Relaxed surfaces of Nb29S4Se6 (C2/m)

Miller indices refer to the conventional cell with roughly a = 31.6 Å, b = 3.4 Å, c = 15.6 Å, beta = 117.4°. A slab's termination, or an adsorbate's site, needn't be the most stable one. Unless it was free, the lattice is the bulk crystal's, which may come from another functional.

A (71-2) slab (116 Nb, 16 S and 24 Se atoms), relaxed in r2SCAN:
156
Lattice="17.0925 0 0 5.7011 16.0818 0 0 0 25.1365" pbc="T T F"
S 2.562 1.296 7.363
Se 8.906 4.017 7.499
Nb 3.228 3.595 7.847
Nb 18.008 5.248 7.815
Se 3.425 6.2 7.76
Nb 10.86 9.956 7.831
Nb 12.948 0.555 7.924
Nb 15.926 6.676 7.855
Se 20.478 9.998 7.871
S 13.037 11.104 7.908
Nb 8.653 11.808 7.872
Nb 6.177 13.324 7.871
Nb 10.707 2.12 8.033
Nb 20.967 14.988 7.977
Nb 13.592 8.673 8.072
Nb 18.762 7.992 8.534
Se 16.427 9.226 8.533
Se 16.68 13.003 8.498
Nb 13.49 3.109 8.627
Nb 11.23 4.727 8.597
S 6.97 8.149 8.643
Nb 11.335 12.769 8.649
Nb 8.992 14.381 8.601
Nb 15.762 1.476 8.681
Nb 8.722 6.324 8.706
Nb 6.67 15.938 8.656
Nb 18.346 11.054 8.766
Se 11.452 15.403 8.825
Nb 21.383 12.172 9.305
Nb 1.511 2.571 9.443
Nb 6.703 10.569 9.411
Nb 3.877 1.05 9.519
Nb 14.003 5.761 9.52
Nb 11.541 7.368 9.461
Nb 19.068 13.799 9.507
Nb 16.654 15.429 9.546
Nb 16.321 4.161 9.625
Nb 9.158 9.046 9.551
S 9.122 1.061 9.651
S 4.077 3.471 10.099
Nb 2.314 5.299 10.184
Nb 12.161 10.167 10.224
Nb 9.026 3.485 10.321
Nb 16.972 6.873 10.348
Se 7.029 5.232 10.384
Nb 14.582 8.44 10.424
Nb 9.628 11.678 10.366
Nb 7.231 13.258 10.393
Nb 13.902 0.365 10.45
Nb 11.551 1.987 10.453
Nb 21.981 14.834 10.477
Se 19.603 7.86 10.95
Se 19.509 11.389 11.031
S 12.037 12.585 11.015
Nb 17.561 9.591 11.087
Nb 12.071 4.653 11.234
Nb 9.65 6.228 11.169
Nb 7.171 7.803 11.159
Nb 17.093 12.619 11.205
Nb 10.299 14.421 11.201
Nb 16.919 1.448 11.328
Nb 14.489 3.056 11.309
Nb 7.877 15.959 11.277
S 5.492 9.627 11.405
Se 15.201 10.799 11.41
Se 15.071 14.315 11.435
Se 4.796 0.846 12.024
Nb 12.592 7.32 12.098
Nb 10.226 8.913 12.112
Nb 7.842 10.509 12.141
Nb 5.363 12.019 12.107
Nb 17.648 15.267 12.122
Nb 9.464 0.787 12.18
Nb 2.837 2.639 12.163
Nb 17.469 4.119 12.179
Nb 15.096 5.742 12.169
Nb 20.049 13.686 12.166
S 7.704 2.571 12.327
S 2.773 5.047 12.81
Nb 14.978 0.298 13.038
Nb 12.475 1.876 12.968
Nb 10.101 3.498 12.958
Nb 7.641 4.979 12.973
Nb 18.106 6.831 12.956
Nb 15.623 8.432 13.015
Nb 13.223 10.014 12.97
Nb 10.816 11.68 13.029
Nb 8.337 13.191 12.996
Nb 5.953 14.786 13.025
Se 5.682 6.771 13.112
Se 18.2 9.384 13.702
Se 18.071 12.901 13.727
S 10.687 14.073 13.731
Nb 13.081 4.562 13.828
Nb 10.652 6.17 13.808
Nb 15.499 2.965 13.902
Nb 8.302 7.74 13.859
Nb 5.88 9.278 13.936
Nb 16.178 11.081 13.932
Nb 0.828 1.39 13.968
Nb 15.71 14.108 14.05
Nb 9.008 15.897 13.977
S 4.142 11.115 14.121
Se 13.763 12.311 14.106
Se 13.669 15.839 14.187
Nb 16.019 5.631 14.684
Nb 13.669 7.253 14.686
Nb 11.291 8.865 14.659
Nb 8.948 10.441 14.744
Nb 18.689 15.259 14.712
Nb 10.598 0.745 14.789
Se 3.449 2.385 14.752
Nb 18.544 4.133 14.816
Nb 6.55 12.022 14.77
Nb 21.111 13.533 14.913
Nb 8.164 2.319 14.953
S 6.401 4.147 15.037
Nb 11.249 3.457 15.512
S 18.448 6.557 15.485
Nb 13.567 1.857 15.617
Nb 6.601 6.568 15.617
Nb 16.617 8.271 15.591
Nb 14.203 9.901 15.629
Nb 7.021 14.654 15.585
Nb 16.029 0.25 15.675
Nb 8.967 5.047 15.693
Nb 9.476 13.131 15.725
Nb 11.888 11.527 15.831
Se 4.727 8.297 16.312
Nb 1.756 1.294 16.43
Nb 14.926 12.645 16.371
Nb 16.34 2.89 16.539
Nb 14.081 4.509 16.51
Nb 11.808 6.142 16.455
Nb 9.509 7.761 16.481
Nb 7.187 9.318 16.536
Nb 4.844 10.931 16.488
S 9.209 15.551 16.494
Se 16.591 10.696 16.638
Se 16.844 14.473 16.603
Nb 14.51 15.707 16.603
Nb 16.864 5.498 17.103
Nb 19.68 15.026 17.064
Nb 14.622 7.063 17.213
Nb 12.304 8.712 17.159
S 20.234 12.596 17.228
Nb 11.645 0.942 17.282
Nb 9.563 2.37 17.322
Nb 7.25 4.023 17.29
Nb 10.002 10.376 17.266
Nb 7.526 11.892 17.265
Nb 5.319 13.743 17.306
Se 12.793 13.702 17.266
Se 7.053 1.418 17.377
Se 1.571 3.601 17.637
S 7.915 6.322 17.774

A (100) slab (29 Nb, 4 S and 6 Se atoms), relaxed in r2SCAN:
39
Lattice="3.3625 0 0 0 15.714 0 0 0 27.9898" pbc="T T F"
Se 0 14.43 7.334
Nb 0 1.639 7.69
S 0 7.333 7.765
Nb 0 4.866 8.075
Nb 1.681 12.777 8.632
Nb 1.681 0.04 8.991
Nb 1.681 3.213 9.382
Nb 1.681 6.596 9.408
Se 0 11.119 9.828
Nb 0 13.933 10.386
Nb 0 1.514 10.84
Nb 0 4.764 11.113
Se 0 7.585 11.323
Nb 1.681 11.947 11.828
Nb 1.681 15.292 12.225
Nb 1.681 2.942 12.609
Nb 1.681 6.268 12.884
S 0 10.738 13.29
Nb 0 13.402 13.592
Nb 0 1.005 13.995
Nb 0 4.323 14.397
S 0 6.986 14.7
Nb 1.681 11.457 15.106
Nb 1.681 14.782 15.381
Nb 1.681 2.433 15.764
Nb 1.681 5.778 16.162
Se 0 10.14 16.667
Nb 0 12.961 16.877
Nb 0 0.497 17.15
Nb 0 3.792 17.604
Se 0 6.605 18.162
Nb 1.681 11.129 18.582
Nb 1.681 14.512 18.607
Nb 1.681 1.971 18.999
Nb 1.681 4.948 19.358
Nb 0 12.859 19.915
S 0 10.392 20.225
Nb 0 0.372 20.3
Se 0 3.294 20.656

A (510) slab (116 Nb, 16 S and 24 Se atoms), relaxed in r2SCAN:
156
Lattice="15.714 0 0 -7.3543 16.3238 0 0 0 26.3141" pbc="T T F"
Se 4.9 3.574 7.645
Se 0.741 5.02 7.559
Nb 11.988 2.12 7.741
Se -3.844 12.043 7.804
Nb 2.335 2.905 7.911
Nb -0.683 2.728 7.98
Nb 7.7 9.634 8.038
Nb 10.55 9.667 8.074
Nb 3.278 5.527 8.242
Se 6.178 7.408 8.201
Nb -2.19 9.976 8.216
S 2.806 13.677 8.216
Nb 3.365 16.109 8.233
S -0.832 7.96 8.313
Nb 13.746 0.218 8.359
Nb 1.226 0.665 8.508
S 9.019 4.652 8.62
Nb 9.134 7.203 8.586
Nb -3.362 7.616 8.604
Nb 5.208 14.143 8.748
Nb 4.37 1.167 8.772
Nb 8.253 14.665 8.97
S -1.867 15.304 9.016
Nb 11.412 5.186 9.144
Nb -4.381 15.027 9.075
Nb -1.265 5.683 9.206
Se 3.017 9.199 9.363
Nb 3.818 11.738 9.374
Nb 6.875 12.111 9.462
Nb 10.038 2.606 9.575
Nb -5.692 12.659 9.595
Nb 5.659 9.624 9.837
Nb 13.205 3.049 9.9
Nb -2.444 13.068 9.88
Nb 0.812 3.646 10.004
Se 8.991 0.225 10.133
Nb 4.058 4.077 10.18
Nb 8.877 10.104 10.206
Se -0.85 10.957 10.224
Nb 4.353 7.078 10.295
Nb -3.692 10.501 10.255
Nb 11.875 0.567 10.467
Nb 15.118 1.085 10.645
Nb 7.451 7.598 10.57
Nb 2.669 1.525 10.785
Nb 10.733 7.971 10.787
Nb -1.575 8.381 10.772
Nb 3.044 14.405 10.878
Se 5.521 1.916 11.002
Se 6.179 5.355 11.135
Nb 9.349 5.433 11.156
Nb 6.395 14.897 11.167
Nb -6.026 15.398 11.316
Nb 12.664 5.934 11.445
S -0.39 6.217 11.446
S 2.375 12.036 11.386
Nb -2.687 15.8 11.5
Nb 5.049 12.401 11.591
S 8.792 3.072 11.814
Nb 8.299 12.898 11.779
Nb 11.377 3.452 11.948
Nb 3.626 9.879 11.945
Nb -4.138 13.363 11.932
Se 2.307 3.974 12.142
S -1.475 13.694 12.136
Nb -1.132 3.925 12.204
Nb 6.961 10.359 12.265
Se 2.773 7.422 12.354
Nb 10.317 10.837 12.435
Nb 9.896 0.922 12.601
Nb -2.116 11.292 12.594
Nb 13.211 1.387 12.746
Nb 5.637 7.845 12.672
Nb 0.827 1.895 12.926
Nb 8.955 8.292 12.919
Nb -3.471 8.788 13.043
Nb 4.295 5.393 13.094
Nb 4.065 2.273 13.22
Se -0.643 9.165 13.163
Se 1.648 14.825 13.151
Nb 4.477 15.202 13.271
Nb 7.533 5.771 13.388
Nb 7.765 15.697 13.396
Nb 10.862 6.279 13.568
Nb -4.632 16.145 13.643
Nb -1.536 6.744 13.713
Nb 3.121 12.698 13.72
Nb 6.403 13.153 13.879
Se 5.586 0.244 13.96
Nb -5.955 13.631 14.049
Nb 9.492 3.741 14.11
Se 6.052 3.692 14.172
S 2.48 10.296 14.179
Nb 12.697 4.214 14.366
Nb 5.143 10.627 14.382
Nb -2.62 14.111 14.37
S -0.432 4.594 14.5
Nb 8.42 11.092 14.535
Nb -4.044 11.589 14.723
Nb 3.692 8.189 14.814
S 8.75 1.449 14.868
Nb 11.41 1.732 14.869
S -1.369 11.954 14.928
Nb 7.031 8.591 14.998
Nb 10.324 9.093 15.147
Nb -0.989 2.233 15.158
Se 2.18 2.311 15.179
Se 2.839 5.75 15.312
Nb -2.038 9.585 15.436
Nb 5.691 6.141 15.529
Nb 2.58 15.609 15.543
Nb 5.986 16.019 15.527
Nb 0.909 0.068 15.744
Nb 8.955 6.581 15.669
Nb 12.199 7.099 15.847
Nb 4.006 0.588 16.019
Nb 4.301 3.589 16.134
Se 1.856 13.033 16.09
Nb 4.697 13.488 16.059
Nb 7.842 13.886 16.108
Se -0.631 7.441 16.181
Nb 7.547 4.02 16.31
Nb 10.869 4.617 16.415
Nb 3.449 10.922 16.434
Nb -4.653 14.366 16.477
Nb -1.679 5.06 16.739
Nb 6.698 11.331 16.719
Nb 9.845 11.879 16.852
Nb -2.812 12.252 16.94
Se -2.012 14.79 16.951
Nb 9.625 1.983 17.108
Nb 12.662 2.48 17.17
Nb 5.386 8.963 17.239
S 2.872 8.685 17.298
Nb 8.466 9.325 17.344
Nb 3.989 6.499 17.542
Nb -4.203 9.847 17.566
Nb 11.722 0.05 17.71
Nb 14.94 0.463 17.728
S -0.659 3.014 17.694
Nb 7.133 7.001 17.806
Nb 10.328 7.448 17.955
S 1.837 16.03 18.001
Se 2.182 0.258 18.113
Nb 5.082 2.139 18.072
Nb -2.36 7.881 18.082
S -1.801 10.312 18.098
Nb 3.196 14.013 18.098
Nb 6.169 14.323 18.24
Nb 9.043 4.938 18.335
Nb 9.019 14.356 18.276
Nb 6.024 4.761 18.403
Se 4.85 11.947 18.51
Nb 12.086 5.546 18.573
Se 3.459 4.092 18.669
Se 7.619 2.646 18.756

A (510) slab (116 Nb, 16 S and 24 Se atoms), relaxed in r2SCAN with the first 59 atoms held:
156
Lattice="15.714 0 0 -7.3543 16.3238 0 0 0 26.3829" pbc="T T F"
Se 6.178 5.467 11.197
Nb 9.456 5.504 11.219
S 2.502 12.062 11.236
Nb -5.984 15.328 11.237
Nb 12.666 5.919 11.468
Nb 5.149 12.419 11.451
Nb -2.737 15.771 11.503
S 8.823 3.114 11.745
S -0.464 6.283 11.687
Nb 8.36 12.861 11.716
Nb 3.743 9.95 11.929
Nb 11.408 3.479 11.964
Nb -4.144 13.302 11.981
Nb -1.096 3.893 12.213
Se 2.182 3.93 12.235
Nb 6.99 10.394 12.195
S -1.497 13.659 12.195
Nb 9.994 0.96 12.412
Se 2.846 7.477 12.404
Nb 10.302 10.794 12.436
Nb 5.664 7.886 12.65
Nb 13.245 1.375 12.661
Nb -2.199 11.287 12.732
Nb 0.816 1.759 12.891
Nb 8.935 8.353 12.93
Se 1.735 14.833 12.901
Nb 4.295 5.347 13.086
Nb 4.065 2.319 13.228
Nb -3.552 8.734 13.159
Nb 4.557 15.256 13.155
Nb 7.544 5.908 13.423
Se -0.73 9.157 13.413
Nb 7.785 15.637 13.384
Nb 3.204 12.703 13.582
Nb 10.829 6.291 13.653
Nb -4.658 16.104 13.664
Se 5.513 0.189 13.91
Nb -1.634 6.706 13.903
Nb 6.418 13.196 13.878
Se 6.178 3.736 14.079
Nb 9.456 3.773 14.102
S 2.502 10.331 14.119
Nb -5.984 13.596 14.119
Nb 5.149 10.688 14.333
Nb 12.666 4.187 14.351
Nb -2.737 14.04 14.386
S 8.823 1.383 14.627
S -0.464 4.552 14.569
Nb 8.36 11.129 14.598
Nb 11.408 1.747 14.846
Nb 3.743 8.218 14.811
Nb -4.144 11.57 14.863
Se 2.182 2.199 15.117
Nb 14.618 2.162 15.095
Nb 6.99 8.662 15.078
S -1.497 11.927 15.078
Se 2.846 5.746 15.287
Nb 10.302 9.063 15.318
Nb 2.64 15.552 15.294
Se -1.646 12.342 7.191
Nb -4.143 12.138 7.619
Nb 12.042 2.204 7.698
Se 5.053 3.472 7.845
Nb 7.847 9.671 7.942
Nb -0.606 2.795 7.956
Nb 2.461 3.091 8.032
S 2.937 13.725 8.049
Nb 10.738 9.694 8.058
Nb 3.449 16.169 8.079
Se 6.359 7.48 8.165
Nb 13.822 0.312 8.277
Nb -2.009 10.049 8.286
S -0.748 7.934 8.435
Nb 1.295 0.758 8.452
Nb 9.301 7.258 8.566
Nb 5.329 14.202 8.63
S 9.064 4.751 8.658
Nb -3.226 7.566 8.667
Nb 4.432 1.18 8.786
Nb 8.356 14.675 8.877
Se 2.402 5.607 9.042
Nb -4.361 14.919 9.034
Nb 11.483 5.217 9.106
S -1.868 15.326 9.125
Nb 3.912 11.778 9.215
Se 3.113 9.29 9.337
Nb 6.966 12.101 9.319
Nb -1.17 5.672 9.363
Nb 10.099 2.677 9.499
Nb -5.618 12.525 9.712
Nb -2.371 12.986 9.745
Nb 5.754 9.642 9.762
Nb 13.278 3.074 9.888
Se 9.073 0.277 9.964
Nb 0.793 3.613 10.031
Nb 8.929 10.067 10.185
Nb 11.95 0.595 10.347
Nb 4.072 4.017 10.335
Nb 4.36 7.152 10.256
Nb -3.616 10.453 10.327
Se -0.806 10.872 10.47
Nb 15.171 1.044 10.574
Nb 7.535 7.631 10.552
Nb 3.147 14.426 10.681
Nb 2.697 1.518 10.786
Nb 10.787 7.966 10.824
Nb -1.586 8.384 10.989
Se 5.542 1.919 11.052
Nb 6.471 14.889 11.062
Nb 5.674 6.162 15.511
Nb 5.961 16.01 15.483
Nb 8.921 6.609 15.734
Nb -2.118 9.56 15.67
Nb 0.9 0.009 15.841
Se 1.795 13.056 15.882
Nb 12.104 7.046 15.986
Nb 4.632 13.527 15.983
Nb 4.106 0.659 16.095
Nb 4.273 3.649 16.051
Nb 7.785 13.899 16.184
Nb 7.582 4.124 16.314
Se -0.788 7.373 16.383
Nb 3.363 10.957 16.389
Nb 10.82 4.585 16.515
Nb -4.786 14.28 16.493
Nb -1.773 4.952 16.621
Nb 6.554 11.388 16.739
Nb 9.571 2.065 16.914
Nb 9.711 11.807 16.989
Nb -2.92 12.182 17.104
Nb 12.642 2.43 17.173
Nb 5.321 8.961 17.233
Se -2.24 14.784 17.241
Se 6.05 2.119 17.322
S 2.81 8.745 17.288
Nb 8.365 9.365 17.432
Nb 3.92 6.516 17.513
Nb 11.603 0.085 17.627
Nb 1.8 2.111 17.722
S -0.685 3.042 17.729
Nb -4.305 9.753 17.71
Nb 14.805 0.445 17.892
Nb 7.076 6.957 17.855
Nb 2.996 14.053 17.945
S 1.744 16.154 17.878
Nb 10.189 7.367 18.019
Nb -2.623 7.874 18.231
S -1.847 10.242 18.22
Nb 6.02 14.335 18.19
Nb 5.81 4.65 18.294
Nb -4.381 16.194 18.329
Nb 8.879 4.993 18.43
Nb 8.904 14.581 18.404
Se 3.2 4.171 18.532
Se 4.646 12.026 18.497
Se 0.922 0.629 19.803
